Relaxed structures: amorphous Sb40Se47S13

A learned potential made each cell by melting and quenching, and DFT then relaxed it at 0 K.

A cell of the glass, with its volume free (13 S, 40 Sb and 47 Se atoms), relaxed in r2SCAN+rVV10:
100
Lattice="14.3253 0 0 0 14.3253 0 0 0 14.3253" pbc="T T T"
Se 7.383 3.64 0.103
Se 0.241 2.02 0.154
S 2.754 7.397 0.439
Sb 9.978 12.852 0.406
Sb 5.577 1.793 0.483
S 9.097 9.126 0.69
Se 5.321 10.265 0.686
Se 11.275 0.732 0.78
Se 10.378 5.504 0.779
Sb 1.718 13.764 1.046
Se 12.006 11.567 1.62
S 2.275 11.363 1.702
Sb 9.432 3.106 1.82
Sb 2.161 5.415 1.781
Sb 13.839 8.752 1.807
Se 6.233 7.047 2.221
Sb 4.078 8.506 2.244
Se 14.111 6.239 2.547
Se 5.104 13.335 2.748
Se 8.436 0.571 2.832
Se 5.184 2.658 2.919
Sb 9.532 6.473 3.08
Sb 6.616 11.244 3.233
S 11.851 8.421 3.252
Sb 10.471 10.461 3.399
S 8.32 4.337 3.648
Se 0.069 13.495 3.577
S 1.445 2.836 3.672
Se 11.867 2.482 3.882
Se 3.195 6.044 4.096
Sb 2.153 11.786 4.125
Sb 10.778 0.064 4.212
Sb 6.269 0.72 4.338
Se 0.626 9.715 4.479
Se 11.319 5.826 4.878
Se 4.968 10.033 4.899
Sb 0.635 1.101 5.229
Sb 3.345 3.494 5.15
S 7.601 12.465 5.33
Se 11.514 11.43 5.572
Se 8.776 8.82 5.804
Se 3.13 0.568 5.931
Sb 10.488 3.48 5.88
Sb 14.198 5.025 5.906
Sb 7.238 5.91 6.32
Sb 1.967 8.238 6.319
Se 10.159 0.569 6.602
Sb 5.517 12.043 6.659
S 14.067 7.331 6.781
Se 6.277 3.594 7.053
Sb 10.599 7.548 7.19
Sb 9.325 11.079 7.23
Se 1.932 4.173 7.329
Se 5.368 7.351 7.417
Se 12.502 3.892 7.58
S 0.08 13.046 7.632
Se 1.981 10.438 7.786
S 8.967 5.868 8.097
Sb 13.536 10.76 8.265
Se 6.989 0.224 8.472
Sb 2.066 0.842 8.492
Sb 12.706 0.305 8.632
Sb 8.2 2.523 8.558
Se 6.607 10.961 8.646
Se 10.292 9.413 9.188
Se 11.478 12.441 9.173
Se 2.287 7.25 9.322
Sb 4.503 5.843 9.355
Se 3.567 13.169 9.357
Se 3.781 2.476 9.646
Sb 3.842 9.389 9.89
Sb 7.772 8.253 10.12
Se 12.915 6.961 10.153
S 10.287 1.093 10.45
Sb 13.894 4.571 10.444
Sb 5.334 0.571 10.498
S 0.075 0.734 10.595
Se 7.086 3.27 10.82
Se 13.653 10.492 10.932
Sb 9.243 13.207 10.897
Se 5.284 7.432 11.303
Sb 1.593 12.479 11.491
Sb 0.331 8.114 11.691
Se 9.124 6.85 11.873
Se 7.712 10.239 11.884
Se 11.949 3.801 12.032
Se 3 10.318 12.18
Sb 8.981 2.318 12.411
Sb 2.082 2.233 12.524
Se 1.126 5.175 12.49
S 10.978 12.384 12.53
Sb 10.022 9.17 12.691
Se 7.819 0.031 12.939
Sb 12.887 0.629 12.903
Se 3.273 14.067 13.067
Se 4.008 3.544 13.719
Se 12.782 7.735 13.696
Se 14.236 12.67 13.79
Sb 13.123 5.036 14.14
Sb 6.893 8.271 14.285

A cell of the glass, with its volume free (13 S, 40 Sb and 47 Se atoms), relaxed in r2SCAN+rVV10:
100
Lattice="14.3584 0 0 0 14.3584 0 0 0 14.3584" pbc="T T T"
Sb 2.103 10.68 0.041
S 11.97 1.593 0.302
Sb 3.039 14.282 0.285
S 0.974 12.905 0.403
Sb 12.826 3.903 0.512
Sb 9.833 11.334 0.502
Se 5.456 8.293 1.015
Sb 5.817 11.255 1.028
Sb 5.06 5.081 1.125
S 4.655 2.539 1.25
Se 7.057 13.68 1.347
Sb 2.215 2.604 1.422
Se 9.245 8.301 1.408
Se 10.847 5.029 1.696
S 7.356 4.943 2.005
Sb 13.399 0.757 2.093
Sb 1.833 6.268 2.242
S 3.649 11.49 2.4
Se 11.75 13.147 2.432
S 1.777 8.682 2.78
Se 12.125 9.305 3.132
Sb 7.474 7.993 3.309
Se 3.997 5.539 3.539
Sb 13.468 11.414 3.481
Se 8.818 1.777 3.627
Sb 4.035 9.453 3.743
Sb 7.764 13.256 3.749
Se 14.165 5.906 3.85
Se 6.876 10.587 3.874
Se 12.683 2.361 4.04
Se 2.529 1.13 4.088
Sb 5.068 1.848 4.388
Sb 9.418 4.1 4.785
Se 9.622 7.786 4.898
Sb 10.221 10.406 4.88
Se 5.559 13.729 5
Sb 10.87 0.851 5.139
Sb 0.339 8.119 5.169
Se 7.157 5.058 5.654
Se 12.446 11.499 5.867
Se 3.283 10.365 6.069
Sb 1.597 12.319 6.263
Se 2.346 6.884 6.391
Sb 12.107 5.538 6.485
S 4.468 2.807 6.635
Sb 2.192 1.848 6.688
S 6.077 8.395 6.827
Se 10.218 2.684 6.893
S 12.79 7.827 6.873
Se 13.536 0.686 7.103
Sb 7.99 6.953 7.321
Sb 6.768 10.775 7.272
Se 14.287 4.491 7.39
Se 9.358 10.665 7.484
Se 3.085 13.912 7.653
Sb 6.972 2.324 8.345
Se 0.58 10.903 8.265
Se 7.412 14.056 8.346
Sb 12.619 13.046 8.713
Se 10.717 5.359 8.826
Sb 1.674 7.519 8.794
Sb 13.235 2.63 8.85
S 6.689 5.578 9.088
Sb 10.922 7.991 9.198
Se 3.521 9.275 9.44
Se 10.881 0.31 9.799
Se 1.3 2.844 9.849
S 3.196 5.78 9.762
Se 6.528 10.88 9.91
Sb 5.575 13.393 10.023
Se 5.033 2.2 10.067
S 8.617 2.573 10.293
Sb 1.937 11.873 10.295
Se 11.544 10.969 10.54
Se 0.024 13.708 10.579
Sb 8.434 5.446 10.753
Se 12.933 7.73 10.846
Se 8.874 8.093 10.8
Sb 9.509 12.678 10.817
Sb 4.567 7.411 10.965
Sb 6.923 2.255 11.985
Se 0.713 10.245 11.977
Sb 0.857 1.817 12.175
S 2.931 0.514 12.267
Sb 1.009 6.007 12.253
Se 6.875 13.998 12.289
Se 12.164 4.351 12.407
Se 6.227 4.773 12.523
Sb 12.899 11.913 12.6
Sb 11.736 6.961 12.986
Se 2.977 7.466 13.101
Se 7.915 10.674 13.14
Se 4.215 11.587 13.19
Se 2.268 3.848 13.254
Se 10.361 13.363 13.253
Sb 7.517 8.162 13.807
Se 8.647 2.181 13.988
Se 11.957 9.957 14.125
Sb 8.832 4.741 14.344
Se 14.022 7.047 14.269

A cell of the glass, with its volume free (13 S, 40 Sb and 47 Se atoms), relaxed in r2SCAN+rVV10:
100
Lattice="14.4369 0 0 0 14.4369 0 0 0 14.4369" pbc="T T T"
Se 12.049 12.503 0.084
Se 2.731 0.468 0.429
S 4.733 11.931 0.395
Sb 0.403 13.179 0.498
Se 5.499 8.331 0.57
Se 10.473 1.416 0.732
Se 10.169 9.343 0.886
Se 10.425 5.403 1.037
Se 2.281 9.196 1.219
Sb 12.313 3.547 1.391
Sb 4.859 13.995 1.647
Sb 7.62 7.318 1.694
Sb 11.9 7.465 1.76
Sb 1.586 2.376 1.883
S 3.765 3.68 1.984
Se 14.171 5.431 2.186
Se 8.491 12.558 2.25
Se 13.793 0.313 2.414
Sb 4.584 9.768 2.569
Sb 0.363 10.078 2.671
Se 6.644 5.275 2.979
Sb 10.092 0.11 3.058
Sb 9.718 10.438 3.175
Se 7.987 1.561 3.307
Sb 2.298 6.75 3.336
Sb 9.022 4.019 3.602
Se 7.507 9.105 3.712
Se 1.876 11.944 3.679
S 2.133 1.698 4.199
Se 11.7 2.887 4.424
Sb 3.809 3.534 4.483
Se 4.337 7.922 4.457
S 12.557 12.058 4.479
Se 0.501 8.285 4.591
Sb 0.053 13.592 4.628
Se 10.348 6.691 4.83
S 2.066 5.123 5.186
Sb 12.409 5.263 5.261
Se 4.825 11.203 5.72
Sb 3.955 13.634 5.658
Sb 7.262 6.319 5.894
Sb 7.31 12.153 5.982
Se 8.119 3.856 6.083
Se 6.33 0.101 6.171
Se 9.766 13.938 6.331
Sb 11.838 12.458 6.844
Sb 2.185 9.381 7.119
Sb 10.813 2.049 7.21
Se 10.556 10.24 7.155
Se 13.188 0.904 7.332
S 3.836 2.474 7.424
Sb 12.714 8.782 7.428
Se 5.124 5.883 7.545
Sb 0.079 3.126 7.647
Se 0.006 10.778 7.579
Se 2.365 13.719 7.813
Se 12.239 4.516 7.895
Se 8.455 7.694 7.875
Se 1.249 7.14 8.107
Sb 5.905 3.545 8.273
Sb 6.258 8.999 8.345
Se 7.382 11.374 8.529
Sb 3.375 1.046 9.474
Se 8.781 4.702 9.473
Se 5.951 0.161 9.592
Se 3.117 10.247 9.608
Se 10.696 1.33 9.824
Se 12.448 8.544 10.02
Se 0.534 2.444 10.085
Sb 1.392 12.114 10.333
Sb 9.726 12.915 10.402
Sb 0.611 8.076 10.474
S 5.131 3.565 10.646
Sb 2.211 4.592 10.659
Sb 5.234 12.418 10.666
Se 12.373 12.802 10.7
Sb 8.461 2.331 10.751
Sb 9.039 8.896 10.767
Se 6.429 9.06 10.951
S 0.016 5.771 11.13
Sb 6.036 5.801 11.343
Sb 10.449 5.41 11.391
S 3.12 13.39 11.588
Se 3.631 6.973 11.782
Se 9.369 10.966 12.304
Sb 12.449 10.817 12.411
Se 8.877 14.33 12.412
S 9.082 7.176 12.509
Se 0.692 10.915 12.574
Se 9.436 3.527 12.837
Se 2.569 3.525 13.003
Sb 11.924 0.304 13.138
Se 13.087 3.856 13.326
S 14.413 0.553 13.378
Sb 6.787 12.737 13.402
S 6.113 5.04 13.694
Se 12.944 7.803 13.814
Sb 0.214 5.818 13.985
Sb 3.759 5.648 14.118
S 6.292 0.508 14.303

A cell of the glass, with its volume free (13 S, 40 Sb and 47 Se atoms), relaxed in r2SCAN+rVV10:
100
Lattice="14.4449 0 0 0 14.4449 0 0 0 14.4449" pbc="T T T"
Se 0.736 7.862 0.469
Se 2.146 4.438 0.557
Sb 9.941 8.519 0.574
Se 4.598 11.138 0.553
Se 5.952 5.234 0.771
S 11.069 1.96 0.871
S 3.188 14.042 1.009
Se 7.329 1.223 1.258
Se 11.423 6.054 1.316
S 0.008 1.109 1.579
Sb 12.928 2.954 2.399
Se 11.556 12.881 2.378
Sb 2.24 2.025 2.485
Sb 9.541 1.296 2.73
Se 12.634 9.429 2.752
Se 8.859 7.937 2.923
Sb 6.854 9.558 3.009
Se 0.897 11.574 3.134
Se 7.769 12.008 3.185
Sb 3.124 12.777 3.166
Se 9.03 3.853 3.278
Sb 6.198 5.257 3.385
Se 4.286 7.112 3.504
Se 4.959 2.993 3.589
Se 1.067 4.011 3.761
Sb 13.567 13.674 3.889
Sb 11.009 10.963 4.148
Sb 12.981 7.259 4.219
S 0.944 7.612 4.354
Se 2.43 0.489 4.599
Se 12.214 1.845 4.601
Se 7.383 0.583 5.284
Se 3.445 10.205 5.49
Sb 6.681 12.398 5.526
Se 6.857 9.294 5.618
Sb 8.956 3.445 5.834
Sb 0.884 9.649 5.757
Se 12.586 12.18 5.834
Sb 4.583 7.908 5.936
Sb 0.861 3.045 6.138
Sb 4.948 2.62 6.285
S 10.313 5.469 6.324
Se 11.926 8.568 6.278
Se 6.703 4.582 6.561
Sb 9.518 0.083 6.7
Se 14.014 5.235 6.708
Se 3.046 4.377 6.876
Se 8.742 12.03 7.076
Sb 3.065 13.113 7.238
Sb 11.892 4.282 7.787
Se 1.449 7.969 7.81
Sb 8.773 7.813 8.062
S 2.367 0.797 8.297
Se 12.592 0.252 8.38
Se 1.128 11.763 8.372
S 8.557 1.228 8.656
Sb 12.753 8.576 8.763
Se 5.168 12.837 8.751
Sb 11.433 12.446 9.059
S 4.598 6.272 9.208
Se 6.831 9.126 9.232
Se 5.584 2.53 9.347
Sb 2.577 9.768 9.303
S 8.457 5.827 9.491
S 10.412 9.171 9.466
Se 12.507 6.074 9.646
Sb 3.572 4.153 9.975
Sb 4.158 0.468 10.107
S 14.193 2.868 10.084
Sb 14.415 0.422 10.298
Sb 10.313 1.355 10.425
Sb 6.37 7.067 10.756
Se 13.22 11.63 10.778
S 9.962 13.36 10.891
Se 0.903 8.994 11.135
Sb 10.364 6.799 11.368
Se 1.194 5.713 11.547
Se 2.612 12.447 11.931
Se 4.599 8.914 12.079
Se 8.55 2.185 12.232
Se 2.365 1.763 12.334
S 11.171 4.559 12.308
Se 4.896 4.692 12.284
Se 12.867 0.594 12.542
Sb 0.337 3.393 12.474
Se 12.253 8.382 12.624
Sb 5.145 11.917 12.552
Se 5.626 0.068 12.819
Sb 12.052 12.578 12.87
Sb 1.722 10.127 13.337
Sb 2.715 6.51 13.542
Sb 8.122 0.024 13.592
Se 8.517 6.821 13.571
Sb 13.269 6.363 13.812
Sb 1.264 14.004 13.848
Se 8.014 10.311 14.156
Sb 9.749 4.452 14.343
Se 14.166 11.583 14.33
Sb 4.461 3.26 14.428
Sb 5.841 8.903 14.41

A cell of the glass, with its volume free (13 S, 40 Sb and 47 Se atoms), relaxed in r2SCAN+rVV10:
100
Lattice="14.4735 0 0 0 14.4735 0 0 0 14.4735" pbc="T T T"
Se 13.22 13.457 0.071
Se 3.599 2.922 0.32
Sb 12.103 8.254 0.255
Sb 7.462 12.303 0.332
Sb 1.2 1.862 0.445
Se 8.345 9.374 0.581
Se 6.719 0.522 0.701
Se 0.289 4.312 0.733
Sb 2.713 5.343 0.875
Se 5.819 5.794 1.014
S 2.127 10.527 1.091
Sb 9.312 0.651 1.169
S 11.675 10.486 1.224
Sb 7.799 4.127 1.427
Se 14.108 7.636 1.735
Se 9.755 5.819 1.872
S 9.406 12.77 1.85
Se 5.749 11.523 2.109
Sb 4.375 13.673 2.467
Se 4.338 8.467 2.591
Sb 0.195 10.07 2.551
Sb 8.418 7.811 2.969
Se 12.651 2.425 3.6
Sb 5.439 6.343 3.663
Se 7.195 3.639 3.834
Se 10.479 9.153 3.771
Se 12.838 13.221 3.831
Se 3.113 5.137 3.912
S 2.759 12.408 3.996
Sb 4.343 2.754 4.237
Se 9.373 0.935 4.299
Sb 0.014 4.131 4.347
Se 1.946 1.423 4.358
Se 5.667 0.113 4.548
Se 1.427 8.521 4.472
Sb 10.522 3.256 4.879
Sb 3.942 9.629 4.889
Sb 10.437 13.062 4.892
Se 12.706 5.937 5.084
Se 6.868 10.139 5.186
Se 8.416 6.652 5.653
Sb 3.217 14.072 5.778
Sb 13.475 0.261 5.853
Sb 10.582 8.061 6.158
Se 12.898 10.356 6.199
Se 4.493 7.439 6.283
Sb 5.955 12.023 6.827
S 7.958 2.399 6.922
Se 0.488 3.615 6.938
Sb 0.217 8.577 6.853
Se 4.267 2.92 6.965
Se 0.711 12.975 6.954
Sb 6.795 8.413 7.21
Se 11.397 13.791 7.215
Se 11.436 2.859 7.338
S 8.111 13.094 7.34
S 9.482 9.936 7.369
Sb 6.477 4.218 7.592
Sb 12.86 5.054 7.576
Se 2.113 9.946 8.045
Sb 2.691 5.372 8.275
Sb 7.148 0.617 8.469
Sb 11.537 10.757 8.485
Se 5.65 10.468 8.812
Se 9.574 6.38 9.142
S 12.582 8.559 9.093
Sb 0.751 14.11 9.309
Se 4.728 6.703 9.562
Se 3.219 13.435 9.641
Se 0.687 6.513 9.656
Sb 9.726 3.646 9.847
Se 9.271 0.659 10.005
Se 6.636 3.428 10.076
Se 2.773 3.51 10.157
Sb 0.954 9.759 10.382
Se 14.029 12.129 10.507
Se 12.38 3.444 10.569
Sb 7.412 8.732 10.629
Sb 11.16 7.51 10.815
Se 9.788 9.644 11.353
Se 6.261 13.565 11.406
Sb 5.023 5.138 11.569
Sb 3.991 0.329 11.714
Sb 1.055 4.893 11.656
S 2.825 10.382 11.846
Sb 7.799 1.076 12.214
S 6.257 10.217 12.168
S 9.372 3.976 12.358
S 0.741 1.563 12.47
Se 7.224 6.723 12.484
Sb 12.876 0.684 12.555
Se 2.719 6.507 12.825
Se 13.351 9.584 12.811
Sb 11.711 4.416 12.89
S 9.607 14.259 13.229
Sb 1.386 11.643 13.421
Sb 11.732 11.601 13.498
Se 3.225 13.525 13.863
Sb 6.083 8.574 14.021
Se 12.14 2.318 14.414

A cell of the glass, with its volume free (13 S, 40 Sb and 47 Se atoms), relaxed in r2SCAN+rVV10:
100
Lattice="14.3562 0 0 0 14.3562 0 0 0 14.3562" pbc="T T T"
Se 3.495 1.428 0.725
Sb 1.654 5.001 0.862
Se 8.588 5.569 1.055
Se 5.74 8.188 1.2
Se 14.142 12.129 1.223
S 6.744 13.568 1.408
Se 14.174 1.68 1.505
Se 14.128 6.619 1.512
Sb 11.455 10.783 1.51
Se 10.82 0.14 1.678
Sb 9.63 3.13 1.778
Sb 4.551 10.883 1.771
Sb 5.814 1.463 1.898
Se 4.911 4.542 1.893
Se 9.192 9.343 2.13
Sb 10.586 7.079 2.209
Se 2.576 9.237 2.264
Se 3.071 12.861 3.048
Sb 6.8 5.952 3.07
Sb 13.23 14.236 3.074
S 11.28 4.334 3.244
Se 12.836 9.201 3.155
Sb 1.018 11.067 3.31
Se 0.189 4.051 4.008
Se 7.514 3.673 4.27
Sb 2.89 2.07 4.424
Se 9.638 7.056 4.632
Sb 2.295 5.592 4.682
Se 9.449 12.986 4.716
Se 5.961 11.285 4.826
Se 11.724 1.623 5.008
Se 1.073 0.424 5.195
Sb 9.842 4.496 5.308
Sb 13.153 6.593 5.276
Sb 11.349 9.981 5.279
S 4.821 6.633 5.534
Se 5.026 1.026 5.665
Sb 3.759 12.546 5.689
Se 13.065 11.991 5.82
Se 2.494 10.198 6.006
S 1.039 7.011 6.229
Sb 7.009 8.439 6.221
Sb 13.765 2.875 6.308
S 2.885 3.777 6.297
Sb 7.771 12.111 6.53
Sb 10.762 14.178 6.708
Sb 5.706 4.809 6.93
S 12.405 4.936 6.921
S 12.406 8.441 6.861
S 8.873 9.952 7.081
Se 8.677 1.326 7.23
Se 8.001 6.223 7.395
Sb 0.348 10.758 7.416
Sb 4.047 1.116 8.148
Sb 3.509 7.86 8.156
Se 5.649 9.354 8.303
Se 1.016 13.076 8.437
Se 12.151 1.77 8.693
Se 4.898 13.055 8.661
Sb 9.865 3.065 9.047
Se 4.595 5.699 9.247
Se 5.906 2.405 9.388
Se 1.001 3.41 9.548
Se 11.785 11.123 9.488
Sb 7.482 0.294 9.782
Sb 7.189 7.201 10.099
Se 8.34 11.674 10.097
Se 11.796 4.992 10.297
Se 9.848 7.938 10.292
Sb 0.233 8.941 10.254
Sb 2.717 12.252 10.262
S 2.71 8.715 10.39
Sb 13.268 2.871 10.896
Sb 12.998 12.857 10.952
Se 9.34 1.578 11.134
Se 2.406 0.183 11.418
Se 7.939 4.992 11.428
Sb 2.167 4.951 11.497
Sb 10.21 10.672 11.634
Sb 6.251 11.449 11.694
Se 0.433 11.035 11.868
Se 13.956 7.152 12.046
S 5.985 8.488 11.999
Sb 10.198 6.107 12.101
S 6.216 14.047 12.097
Se 4.24 3.594 12.343
S 11.294 12.737 12.703
Se 0.52 3.764 13.204
Se 3.753 11.575 13.693
Sb 5.212 5.549 13.772
Se 2.891 6.798 13.788
Se 7.815 11.106 13.781
Sb 8.017 14.337 13.817
Sb 7.642 8.48 13.885
Se 11.906 9.092 13.949
Sb 2.31 13.762 13.965
Sb 12.243 1.2 14.147
S 11.099 3.401 14.136
Se 7.194 2.441 14.243
Sb 0.125 8.605 14.171
